Monoclinic Zr2Ta2NbNi from first principles

This crystal was modelled from Zr2Nb3Fe (R-3m; itself a constructed crystal) by replacing 66.7% of the Nb by Ta in an ordered pattern, then replacing Fe by Ni.

How was it computed?
r2SCAN: meta-GGA DFT (VASP), gave the structure
PBEsol: plane-wave DFT (VASP), relaxed for itself
PET-OMat-S: machine-learned potential, relaxed for itself

Computing times, on virtual CPUs of a shared Intel Xeon server
Method | k-points | One run
r2SCAN (VASP) | 8×8×8 | not given
PBEsol (VASP) | 8×8×8 | not given
SCAN (GPAW) | 8×8×8 | 7.1 min on 8 CPUs
PET-OMat-S | n/a | under 1 s on 1 CPU
One run is the wall time to compute the 6-atom cell from scratch, at fixed geometry with those k-points, plus any analysis of its bands, orbitals and charges, which differs between methods.

The properties listed below are for a state with no moment on Ni. Optical values are for the mean permittivity over polarisations, from direct transitions, broadened by 0.1 eV or more, and lack excitons, local fields and phonons. They have a k-mesh of their own (14×14×14), which can leave them a few per cent off. Free electrons have Gaussian fillings of 0.2 eV here, and an assumed damping of 0.1 eV. In tests on known metals, the reflectance of orange or red light was typically 5 points off, but up to 30 in coloured ones such as copper and gold. In tests on known crystals, the index and extinction at 193 nm were typically 0.1 off, and at times 0.6.

Where are the atoms?
data_Zr2Ta2NbNi
_symmetry_space_group_name_H-M 'C2/m'
_symmetry_Int_Tables_number 12
_cell_length_a 9.257
_cell_length_b 5.475
_cell_length_c 5.388
_cell_angle_alpha 90
_cell_angle_beta 124.59
_cell_angle_gamma 90
loop_
_atom_site_label
_atom_site_fract_x
_atom_site_fract_y
_atom_site_fract_z
Ni1 0 0 0
Zr1 0.3735 0 0.6264
Ta1 0.25 0.25 0
Nb1 0 0 0.5

What does the calculation predict?
Property | r2SCAN | PBEsol | PET-OMat-S
Formation energy (eV/atom) | −0.074 | −0.083 | −0.059
Volume per atom (Å³) | 18.73 | 18.24 | 18.88
Reflectance at 589 nm (%) | 62.6 | 62.9 | n/a
Refractive index at 589 nm | 2.92 | 3.00 | n/a
Extinction coefficient at 193 nm | 2.47 | 2.57 | n/a
Bulk modulus (GPa) | n/a | n/a | 143

It has no band gap in r2SCAN.

What is known of its stability?
At 0 K, PET-OMat-S finds no imaginary vibration in a supercell of 48 atoms.